Relaxed surfaces of MgSe3Cs4 (P-1)

Miller indices refer to the conventional cell with roughly a = 9.1 Å, b = 10.1 Å, c = 10.0 Å, alpha = 119.3°, beta = 50.5°, gamma = 102.2°. A slab's termination, or an adsorbate's site, needn't be the most stable one. Unless it was free, the lattice is the bulk crystal's, which may come from another functional.

A (1-11) slab (16 Cs, 4 Mg and 12 Se atoms), relaxed in r2SCAN+rVV10 with the first 10 atoms held:
32
Lattice="8.1175 0 0 -1.4572 9.9906 0 0 0 30.4061" pbc="T T F"
Se 2.351 6.456 12.872
Cs 6.982 5.021 13.097
Se 4.231 2.592 13.745
Cs 0.751 1.961 14.463
Cs 3.519 9.216 14.811
Cs -0.691 7.907 15.595
Cs 3.534 5.171 15.943
Se 0.055 4.54 16.661
Cs 5.421 2.111 17.31
Se 1.934 0.676 17.534
Cs 3.496 2.268 8.291
Cs 6.34 8.59 8.773
Se 3.006 8.886 9.228
Cs 0.892 5.97 9.602
Se 4.865 5.059 10.062
Se 1.264 2.823 10.817
Cs 6.181 1.619 11.009
Mg 4.064 7.307 11.139
Mg 3.199 4.129 11.937
Cs 1.111 9.775 11.94
Se 6.004 8.526 12.345
Se 4.941 8.597 18.061
Mg 1.086 3.003 18.469
Cs 1.717 7.348 18.466
Mg -1.236 9.816 19.267
Cs 6.221 5.513 19.397
Se 3.021 4.309 19.589
Se 7.537 2.074 20.344
Cs 3.393 1.162 20.804
Se -0.178 8.237 21.178
Cs 4.605 8.532 21.633
Cs 0.789 4.864 22.115

A (100) slab (16 Cs, 4 Mg and 12 Se atoms), relaxed in r2SCAN+rVV10:
32
Lattice="9.9623 0 0 -4.9203 8.7472 0 0 0 28.1623" pbc="T T F"
Cs 2.243 4.976 8.413
Cs -1.438 7.195 8.584
Cs 7.02 0.701 8.788
Se -0.746 3.44 8.989
Se 5.126 7.75 8.973
Cs 5.866 4.353 9.484
Se 3.359 1.777 9.561
Mg 0.724 1.433 9.809
Mg 4.33 7.502 11.44
Se 1.729 6.993 11.452
Cs -0.89 4.627 12.283
Se -0.047 1.134 12.385
Cs 2.778 3.606 12.398
Cs -1.761 8.332 12.566
Se 5.672 5.68 12.727
Cs 6.495 1.324 13.147
Cs 2.707 6.377 15.015
Se 3.531 2.022 15.436
Cs -3.919 8.117 15.596
Cs 6.424 4.095 15.764
Se -0.713 6.568 15.777
Cs 0.13 3.074 15.879
Mg 4.872 0.199 16.722
Se 7.473 0.709 16.711
Mg -1.484 6.268 18.353
Se 5.843 5.924 18.601
Cs 3.336 3.348 18.679
Se -0.014 4.261 19.174
Se -0.844 8.699 19.19
Cs 2.183 7.001 19.375
Cs 0.678 0.507 19.579
Cs 6.959 2.725 19.749

A (01-1) slab (16 Cs, 4 Mg and 12 Se atoms), relaxed in r2SCAN+rVV10:
32
Lattice="9.0691 0 0 4.2342 9.1655 0 0 0 30.7552" pbc="T T F"
Cs 5.785 2.04 8.53
Se 7.927 4.644 8.972
Cs 5.496 6.978 9.652
Cs 1.918 3.137 10.093
Cs 10.085 7.016 10.073
Se 3.513 0.223 10.74
Se 7.692 0.988 11.293
Mg 7.599 3.674 11.333
Se 5.089 4.049 12.042
Mg 5.246 1.4 12.27
Se 9.466 4.578 12.979
Cs 7.134 7.029 13.265
Cs 11.699 7.338 13.508
Cs 1.27 1.245 13.661
Se 4.984 0.529 14.687
Cs 6.866 3.567 15.337
Cs 3.185 4.041 15.418
Se 5.067 7.079 16.069
Cs 8.781 6.363 17.094
Cs 7.422 0.269 17.247
Cs 2.917 0.579 17.491
Se 9.654 3.03 17.776
Mg 4.805 6.208 18.485
Se 4.962 3.558 18.713
Mg 2.452 3.934 19.422
Se 11.428 6.62 19.462
Se 6.538 7.385 20.016
Cs 9.035 0.592 20.682
Cs 8.133 4.47 20.662
Cs 4.554 0.63 21.103
Se 2.124 2.964 21.784
Cs 4.266 5.568 22.225

A (02-1) slab (24 Cs, 6 Mg and 18 Se atoms), relaxed in r2SCAN+rVV10 with the first 18 atoms held:
48
Lattice="9.0691 0 0 1.5385 13.7521 0 0 0 30.6463" pbc="T T F"
Cs 10.087 10.991 12.826
Cs 4.754 10.56 13.005
Cs 5.151 0.128 13.163
Se 2.809 7.615 14.007
Cs 0.805 4.681 14.25
Cs 5.324 5.038 14.313
Mg 1.222 0.659 14.362
Se 7.872 1.581 14.885
Se 3.111 2.32 15.177
Se 7.497 11.432 15.469
Se 2.736 12.171 15.761
Cs 5.284 8.714 16.334
Mg 9.385 13.093 16.284
Cs 9.803 9.071 16.396
Se 7.799 6.137 16.64
Cs 5.457 13.624 17.483
Cs 5.853 3.192 17.641
Cs 0.52 2.761 17.82
Cs 9.487 8.003 8.37
Cs 7.027 4.389 8.527
Cs 5.063 12.587 9.155
Cs 9.788 12.508 9.286
Se 5.946 1.303 9.429
Se 3.02 9.398 10.025
Mg 5.364 8.545 10.053
Se 7.32 10.054 10.224
Se 0.908 5.584 10.694
Se 5.313 6.208 10.93
Cs 3.365 3.026 11.113
Mg 2.862 7.1 11.459
Cs 8.302 2.507 11.564
Se 3.107 13.708 11.87
Cs 8.089 7.692 12.799
Cs 2.518 6.06 17.847
Se 7.501 0.044 18.776
Cs 2.306 11.245 19.082
Mg 7.745 6.653 19.187
Cs 7.242 10.726 19.533
Se 5.295 7.544 19.716
Se 9.7 8.168 19.952
Se 3.287 3.698 20.422
Se 7.587 4.354 20.621
Mg 5.244 5.207 20.593
Se 4.662 12.449 21.218
Cs 0.82 1.244 21.36
Cs 5.544 1.165 21.491
Cs 3.581 9.363 22.119
Cs 1.121 5.749 22.276

A (001) slab (16 Cs, 4 Mg and 12 Se atoms), relaxed in r2SCAN+rVV10 with the first 10 atoms held:
32
Lattice="9.0691 0 0 -2.1392 9.8054 0 0 0 29.4968" pbc="T T F"
Se 3.037 6.925 12.842
Cs 5.284 0.648 13.367
Se 7.345 6.777 13.623
Cs 0.734 0.654 13.729
Cs 4.754 4.264 14.554
Cs 1.018 4.521 14.943
Cs 5.039 8.132 15.768
Se 7.497 2.008 15.874
Cs 0.489 8.138 16.13
Se 2.736 1.861 16.655
Cs 4.036 7.622 8.204
Cs 1.017 2 8.912
Se 1.5 5.38 8.994
Cs 5.257 2.212 9.356
Se 5.628 5.444 10.141
Cs 0.043 7.951 10.813
Se 5.6 9.775 10.764
Mg 3.142 5.074 10.93
Cs -0.724 4.025 11.66
Se 2.843 2.645 11.831
Mg 5.453 7.342 11.885
Mg 0.319 1.443 17.612
Se 2.929 6.14 17.666
Cs 6.496 4.76 17.837
Mg 2.631 3.711 18.567
Cs 5.73 0.834 18.683
Se 7.103 8.816 18.733
Se 0.145 3.341 19.355
Cs 0.516 6.574 20.14
Se 4.273 3.405 20.503
Cs 4.756 6.785 20.585
Cs 1.736 1.163 21.293

A (1-32) slab (32 Cs, 8 Mg and 24 Se atoms), relaxed in r2SCAN+rVV10 with the first 16 atoms held:
64
Lattice="13.8379 0 0 4.6084 13.2591 0 0 0 29.7892" pbc="T T F"
Cs 1.206 2.036 14.024
Cs 8.762 5.537 13.996
Se 5.458 7.3 13.991
Se 15.206 8.88 14.002
Cs 12.26 10.961 14.118
Se 11.9 3.897 14.374
Mg 4.811 4.774 14.414
Cs 4.72 0.646 14.736
Cs 17.158 11.727 15.053
Mg 3.229 7.599 15.376
Se 9.978 8.477 15.415
Cs 9.619 1.412 15.671
Se 6.672 3.494 15.788
Se 2.582 5.073 15.799
Cs 13.116 6.837 15.793
Cs 6.835 10.337 15.765
Cs 9.435 6.344 7.742
Cs 6.16 11.371 7.686
Cs 12.86 4.824 8.586
Se 12.121 8.178 8.873
Cs 10.183 1.038 8.969
Se 17.055 11.8 9.089
Se 7.917 8.897 9.174
Mg 10.296 9.788 9.459
Cs 3.126 0.762 10.48
Se 9.786 4.243 10.619
Se 13.649 2.404 10.719
Cs 14.173 10.526 10.669
Cs 6.447 5.872 10.765
Se 10.717 11.791 10.932
Mg 17.636 13.159 11.187
Cs 4.068 9.277 11.414
Cs 7.44 1.802 12.064
Mg 11.473 2.803 12.104
Se 4.318 3.477 12.249
Cs 11.617 7.074 12.171
Cs 15.304 5.461 12.433
Se 10.699 0.308 12.468
Cs 8.15 9.725 12.48
Se 5.704 12.109 12.61
Se 2.337 0.264 17.179
Cs 13.729 2.649 17.309
Se 11.18 12.066 17.322
Cs 6.575 6.913 17.356
Se 3.722 8.896 17.54
Cs 10.262 5.299 17.618
Mg 10.406 9.57 17.685
Cs 14.439 10.571 17.725
Cs 3.973 3.097 18.376
Mg 8.851 12.474 18.603
Se 11.161 0.583 18.857
Cs 15.432 6.502 19.024
Cs 7.706 1.848 19.12
Se 8.23 9.97 19.07
Se 12.092 8.131 19.171
Cs 4.915 11.612 19.31
Mg 11.582 2.585 20.33
Se 13.961 3.477 20.615
Se 4.823 0.574 20.7
Cs 11.695 11.335 20.821
Se 9.757 4.195 20.916
Cs 9.019 7.549 21.203
Cs 12.444 6.029 22.047
Cs 1.881 1.003 22.103

A (1-10) slab (24 Cs, 6 Mg and 18 Se atoms), relaxed in r2SCAN+rVV10 with the first 18 atoms held:
48
Lattice="9.9623 0 0 0.8817 11.9747 0 0 0 30.8949" pbc="T T F"
Cs 8.516 7.409 12.637
Cs 7.37 11.719 13.224
Se 5.075 7.248 13.419
Cs 2.794 1.844 13.95
Cs 9.076 2.92 14.151
Cs 1.852 8.67 14.161
Se 5.711 3.437 15.228
Se 1.736 5.122 15.295
Mg 4.331 5.624 15.365
Mg 5.753 8.683 15.53
Se 8.348 9.185 15.6
Se 4.373 10.87 15.667
Cs 8.232 5.637 16.734
Cs 1.008 11.387 16.743
Cs 6.408 0.488 16.945
Se 5.009 7.059 17.476
Cs 2.714 2.587 17.671
Cs 1.568 6.898 18.258
Cs 1.438 3.018 7.573
Se 0.039 0.142 8.523
Cs 9.171 7.149 8.548
Cs 6.686 1.178 8.982
Cs 4.932 7.559 9.883
Se 7.583 9.833 10.214
Se 3.184 2.257 10.445
Se 9.076 3.868 10.416
Mg 10.146 10.488 10.36
Se 1.623 8.361 10.488
Mg 0.529 1.627 10.564
Cs 3.983 10.812 11.386
Cs 2.067 5.274 11.846
Cs 5.87 4.108 11.868
Se 9.882 0.012 12.527
Se 9.282 2.32 18.368
Cs 8.017 9.033 19.049
Cs 4.214 10.199 19.027
Cs 6.101 3.495 19.509
Mg 8.673 0.705 20.331
Se 8.461 5.946 20.407
Se 6.018 0.075 20.45
Mg 9.9 3.818 20.535
Se 1.008 10.439 20.479
Se 2.501 4.474 20.681
Cs 5.152 6.748 21.012
Cs 2.517 1.154 21.913
Cs 0.913 7.158 22.347
Se 9.163 2.19 22.372
Cs 8.646 11.289 23.322

A (010) slab (16 Cs, 4 Mg and 12 Se atoms), relaxed in r2SCAN+rVV10 with the first 14 atoms held:
32
Lattice="8.1175 0 0 -3.0118 8.5544 0 0 0 32.9361" pbc="T T F"
Mg 0.965 6.124 13.306
Se 2.755 4.189 13.479
Se 2.039 8.505 13.717
Cs 1.571 0.888 13.904
Se -0.957 5.664 14.98
Cs 3.987 6.746 15.922
Cs 5.796 2.559 16.098
Cs 1.587 3.893 16.838
Cs 0.385 8.26 17.014
Se 0.223 0.788 17.956
Cs 5.812 5.564 19.032
Se 2.332 6.501 19.219
Se 4.629 2.262 19.457
Mg 6.419 0.327 19.63
Cs -0.63 3.561 8.289
Cs -2.163 7.184 8.589
Se 4.196 4.214 9.432
Cs 4.328 0.617 10.307
Se 0.856 1.518 10.517
Se 0.291 5.81 10.775
Mg 2.111 3.877 10.934
Cs 4.744 6.698 12.059
Cs 6.309 3.252 12.341
Cs 1.075 3.199 20.595
Cs -0.373 8.308 20.877
Mg 5.272 2.575 22.003
Se 7.092 0.642 22.161
Se -1.59 4.934 22.419
Cs 3.056 5.835 22.629
Se 3.188 2.237 23.504
Cs -1.583 7.822 24.347
Cs -0.104 2.891 24.647

A (010) slab (16 Cs, 4 Mg and 12 Se atoms), relaxed in r2SCAN+rVV10:
32
Lattice="8.1175 0 0 -3.0118 8.5544 0 0 0 34.4167" pbc="T T F"
Cs -0.796 3.798 9.047
Cs 3.36 7.181 9.428
Se 4.058 4.049 10.197
Cs 3.854 0.714 11.267
Se 0.552 1.521 11.258
Se 0.411 5.859 11.516
Mg 1.964 3.798 11.726
Cs 4.947 6.626 12.778
Cs 6.232 3.193 13.089
Mg 1.048 6.102 14.057
Se 2.765 4.095 14.256
Se 2.091 8.476 14.471
Cs 1.468 0.884 14.661
Se -0.934 5.686 15.696
Cs 3.984 6.705 16.704
Cs 5.803 2.575 16.807
Cs 1.581 3.876 17.609
Cs 0.388 8.301 17.713
Se 0.199 0.766 18.721
Cs 5.915 5.567 19.755
Se 2.281 6.53 19.945
Se 4.619 2.357 20.161
Mg 6.335 0.35 20.359
Cs 1.151 3.258 21.328
Cs -0.575 8.38 21.639
Mg 5.419 2.653 22.691
Se 6.972 0.593 22.9
Se -1.286 4.931 23.159
Cs 3.53 5.737 23.15
Se 3.326 2.403 24.22
Cs 1.011 7.825 24.989
Cs 0.062 2.653 25.37

A (100) slab (16 Cs, 4 Mg and 12 Se atoms), relaxed in r2SCAN+rVV10 with the first 16 atoms held:
32
Lattice="9.9623 0 0 -4.9203 8.7472 0 0 0 28.5381" pbc="T T F"
Cs -1.446 7.338 11.824
Cs 6.773 0.5 12.344
Se -0.669 3.166 12.31
Cs 2.248 5.204 12.438
Se 5.075 7.657 12.556
Cs 5.928 4.208 12.892
Se 3.306 1.749 13.224
Mg 0.711 1.299 13.457
Mg 4.331 7.449 15.081
Se 1.736 6.998 15.314
Cs -0.886 4.539 15.646
Se -0.033 1.09 15.982
Cs 2.794 3.543 16.1
Se 5.711 5.582 16.228
Cs -1.731 8.248 16.194
Cs 6.488 1.409 16.714
Cs 4.93 5.528 8.02
Se -2.303 7.911 8.464
Mg 0.158 8.541 8.58
Cs -1.135 4.55 8.889
Se 5.896 2.162 9.026
Se 1.72 6.661 9.264
Cs 9.132 0.446 9.457
Cs 2.505 2.431 9.825
Cs 2.537 6.316 18.713
Cs -4.09 8.301 19.081
Se 3.322 2.086 19.274
Se -0.854 6.585 19.512
Cs 6.177 4.197 19.649
Mg 4.884 0.206 19.958
Se 7.345 0.837 20.074
Cs 0.112 3.219 20.518

A (02-1) slab (24 Cs, 6 Mg and 18 Se atoms), relaxed in r2SCAN+rVV10 with the first 18 atoms held:
48
Lattice="9.0691 0 0 1.5385 13.7521 0 0 0 30.5334" pbc="T T F"
Se 3.111 2.32 12.713
Se 7.497 11.432 13.005
Se 2.736 12.171 13.297
Mg 9.385 13.093 13.82
Cs 5.284 8.714 13.87
Cs 9.803 9.071 13.932
Se 7.799 6.137 14.176
Cs 5.457 13.624 15.019
Cs 5.853 3.192 15.177
Cs 0.52 2.761 15.356
Cs 2.455 6.081 15.515
Se 9.182 13.568 16.358
Cs 7.178 10.635 16.601
Mg 7.596 6.613 16.713
Cs 2.628 10.991 16.664
Se 5.176 7.534 17.236
Se 9.484 8.274 17.528
Se 3.263 3.633 17.82
Cs 2.739 2.554 7.068
Se 0.951 5.323 8.175
Cs 7.209 7.182 8.294
Se 5.156 4.504 8.448
Cs 8.136 2.464 8.771
Mg 3.173 5.966 9.085
Se 3.181 13.744 9.358
Cs 10.014 11.212 10.397
Cs 5.014 0.714 10.516
Cs 4.799 10.891 10.706
Se 3.356 7.605 11.034
Cs 0.812 4.772 11.714
Mg 1.288 0.677 11.837
Cs 5.533 4.734 11.838
Se 7.934 1.544 12.339
Se 7.509 4.409 18.195
Cs 0.84 1.219 18.696
Mg 5.085 5.277 18.696
Cs 5.561 1.182 18.82
Se 4.556 12.101 19.5
Cs 3.113 8.814 19.828
Cs 1.359 5.239 20.018
Cs 6.967 8.493 20.136
Se 4.731 5.961 21.176
Mg 4.739 13.739 21.448
Cs 7.307 3.489 21.762
Se 1.218 1.449 22.086
Cs 9.772 12.524 22.239
Se 5.422 0.631 22.358
Cs 3.634 3.399 23.465

A (100) slab (24 Cs, 6 Mg and 18 Se atoms), relaxed in r2SCAN+rVV10 with the first 16 atoms held:
48
Lattice="9.9623 0 0 -4.9203 8.7472 0 0 0 35.0538" pbc="T T F"
Cs 2.714 6.293 15.081
Se 3.491 2.12 15.568
Cs -3.95 8.201 15.602
Cs 6.408 4.158 15.696
Se -0.727 6.611 15.813
Cs 0.126 3.162 16.15
Se 7.466 0.703 16.482
Mg 4.872 0.253 16.714
Mg -1.471 6.403 18.339
Se 5.896 5.952 18.572
Cs 3.274 3.493 18.903
Se 4.127 0.044 19.24
Cs 6.954 2.498 19.358
Se -0.091 4.536 19.486
Cs 2.43 7.202 19.452
Cs 0.686 0.363 19.972
Cs 2.239 4.985 8.434
Cs -1.44 7.198 8.625
Cs 7.022 0.709 8.792
Se -0.748 3.451 9.018
Se 5.121 7.768 8.98
Cs 5.866 4.371 9.474
Se 3.371 1.785 9.584
Mg 0.732 1.444 9.827
Se 1.736 6.991 11.482
Mg 4.332 7.52 11.453
Cs -0.865 4.623 12.321
Se -0.025 1.148 12.396
Cs 2.798 3.602 12.426
Cs -1.749 8.347 12.605
Se 5.691 5.699 12.709
Cs 6.506 1.373 13.072
Cs 6.857 5.283 21.982
Se 7.672 0.957 22.345
Cs 0.229 7.056 22.449
Cs 0.603 3.054 22.628
Cs 4.266 2.032 22.733
Se 3.425 5.508 22.658
Mg 4.11 7.883 23.601
Se -3.256 8.412 23.572
Mg 2.669 5.211 25.227
Se 0.029 4.871 25.47
Cs 7.497 2.285 25.58
Se 4.148 3.205 26.036
Se 3.321 7.635 26.074
Cs 6.341 5.947 26.262
Cs -0.08 8.205 26.429
Cs 1.161 1.671 26.62
